Relaxed structures from a DFT study of S on O's site next to a vacancy of O in Ga2O3 (C2/m); on the O site with 4 Ga at 1.87 to 2.07 Å and the O site with 3 Ga at 1.84 to 1.94 Å

They can include metastable forms, forms that only their symmetry keeps from distorting, and reference structures, such as a clean host or a free molecule. Many lattices were held, and may come from another functional. Learned potentials proposed many of the starting structures, and made any amorphous part.

A supercell with the defect (68 Ga, 100 O and 1 S atoms, charge +2), relaxed in r2SCAN:
169
Lattice="-3.3507 -4.5598 -11.2842 -1.3888 -12.1593 5.641 -10.8679 6.0797 -5.6454" pbc="T T T"
Ga -13.508 1.522 -15.257
O -13.057 -4.563 -13.473
O -13.412 -1.524 -13.522
O -13.047 1.519 -13.48
Ga -10.169 -0.015 -12.958
Ga -10.169 -3.039 -12.948
O -9.181 -4.554 -12.653
O -9.169 -1.525 -12.662
Ga -13.432 -6.087 -12.322
Ga -13.405 -3.106 -12.256
Ga -13.399 0.064 -12.257
O -5.367 -4.563 -11.664
O -11.532 -3.018 -11.663
O -11.528 -0.033 -11.669
O -11.523 -6.074 -11.63
O -7.413 -6.087 -11.016
O -13.587 -7.589 -10.926
O -13.573 -4.569 -10.904
O -7.433 -3.063 -10.925
O -13.585 -1.522 -10.915
Ga -5.531 -6.064 -10.335
Ga -11.689 -10.649 -10.242
Ga -11.718 -7.613 -10.23
Ga -11.68 -4.573 -10.232
Ga -5.537 -3.055 -10.24
Ga -11.68 -1.528 -10.229
Ga -11.678 1.528 -10.236
O -9.809 -7.648 -9.911
O -3.622 -6.096 -9.915
O -9.772 -4.572 -9.916
O -9.766 -1.54 -9.923
O -9.756 1.522 -9.939
Ga -8.813 -6.123 -9.812
Ga -8.765 -9.146 -9.607
Ga -8.76 -3.053 -9.605
Ga -8.785 -0.015 -9.63
O -5.772 -7.626 -9.193
O -12.068 -12.179 -9.084
O -12.084 -9.145 -9.089
O -12.051 -6.085 -9.085
O -5.834 -4.574 -9.101
O -12.017 -3.053 -9.081
O -5.92 -1.555 -9.071
O -12.006 0.005 -9.091
O -12.021 3.045 -9.101
O -8.283 -12.201 -7.857
O -8.304 0.002 -7.861
O -8.352 -9.192 -7.808
Ga -4.604 -7.594 -7.83
S -7.781 -6.216 -7.831
O -8.301 -3.021 -7.823
Ga -5.441 -13.672 -7.308
Ga -5.493 -10.62 -7.307
Ga -11.651 -9.174 -7.324
Ga -11.621 -6.061 -7.315
Ga -5.513 -4.589 -7.281
Ga -11.552 -3.042 -7.304
Ga -5.453 -1.55 -7.296
Ga -11.545 0.005 -7.314
Ga -11.54 3.046 -7.343
O -4.477 -12.135 -7.003
O -10.581 -10.647 -7.003
O -10.686 -7.625 -7.026
O -10.558 -4.583 -7.016
O -4.474 -3.075 -6.999
O -10.564 -1.519 -7.014
O -10.547 1.529 -7.025
O -10.544 4.561 -7.031
O -4.474 -9.146 -6.908
O -4.463 -6.05 -6.902
Ga -8.658 -13.714 -6.687
Ga -8.664 -10.723 -6.702
Ga -2.57 -3.033 -6.689
Ga -8.662 -1.49 -6.683
Ga -8.638 1.518 -6.723
Ga -8.892 -7.736 -6.636
Ga -8.684 -4.472 -6.586
O -6.774 -13.69 -5.994
O -6.801 -10.622 -5.957
O -12.935 -9.142 -5.995
O -12.921 -6.073 -6
O -6.784 -1.498 -5.986
O -6.772 1.52 -5.982
O -6.762 -4.488 -5.864
O -8.831 -12.167 -5.292
O -2.708 -4.557 -5.258
O -8.851 -3.016 -5.253
O -2.708 -1.521 -5.297
O -8.834 0.017 -5.29
O -8.775 3.045 -5.346
O -8.767 -9.058 -5.244
O -8.785 -6.122 -5.21
Ga -6.949 -12.222 -4.587
Ga -13.085 -7.596 -4.611
Ga -6.94 -2.964 -4.563
Ga -6.955 0.032 -4.586
Ga -6.908 3.043 -4.607
Ga -6.97 -9.276 -4.43
Ga -7 -5.906 -4.402
O -5.019 -15.202 -4.279
O -5.053 -12.162 -4.259
O -5.081 -9.132 -4.283
O -11.161 -7.596 -4.305
O -5.1 -6.07 -4.278
O -11.162 -4.559 -4.291
O -11.172 -1.51 -4.27
O -5.05 0.023 -4.264
O -11.146 1.515 -4.277
O -5.043 -3.013 -4.236
Ga -10.101 3.026 -4.121
Ga -4.046 -13.678 -3.971
Ga -4.055 -10.647 -3.976
Ga -10.189 -9.111 -3.97
Ga -4.093 -7.595 -4.001
Ga -10.191 -6.074 -3.957
Ga -4.072 -4.552 -3.992
Ga -10.196 -3.031 -3.953
Ga -4.041 -1.494 -4
Ga -10.153 -0.011 -3.97
O -7.22 -7.603 -3.509
O -7.35 -10.74 -3.363
O -7.328 -1.47 -3.425
O -7.345 1.557 -3.426
O -7.353 -4.441 -3.323
O -3.565 -13.686 -2.203
O -3.575 -10.643 -2.211
O -9.65 -9.107 -2.227
O -3.603 -7.601 -2.231
O -9.668 -6.07 -2.206
O -3.59 -4.576 -2.225
O -9.719 -3.032 -2.188
O -3.539 -1.505 -2.246
O -3.549 1.514 -2.213
Ga -6.815 -7.601 -1.674
Ga -6.849 -1.499 -1.66
Ga -6.806 -10.68 -1.602
Ga -6.816 -4.516 -1.568
O -5.826 -12.199 -1.356
O -5.836 -9.132 -1.408
O -5.846 -6.068 -1.393
O -11.957 -4.554 -1.388
O -5.823 -2.995 -1.339
Ga -3.916 -9.12 -1.059
Ga -10.027 -7.583 -1.065
Ga -3.934 -6.086 -1.062
Ga -3.902 -3.032 -1.111
Ga -3.911 -0.003 -1.083
Ga -3.928 -12.164 -1.048
Ga -10.063 -4.556 -1.037
O -2.032 -9.118 -0.368
O -8.144 -7.593 -0.372
O -2.034 -6.083 -0.384
O -2.024 -3.051 -0.431
O -8.185 -4.556 -0.327
O -4.094 -10.632 0.345
O -4.088 -7.596 0.338
O -10.221 -6.094 0.348
O -4.1 -4.556 0.347
Ga -2.196 -4.593 0.949
Ga -2.21 -10.635 1.04
Ga -2.205 -7.602 1.047
O -6.411 -9.119 1.36
O -6.428 -6.095 1.376
Ga -5.413 -10.636 1.659
Ga -5.411 -7.604 1.653
O -2.548 -12.159 2.193
O -2.557 -9.119 2.199
O -2.562 -6.064 2.19
Ga -2.07 -12.158 3.961
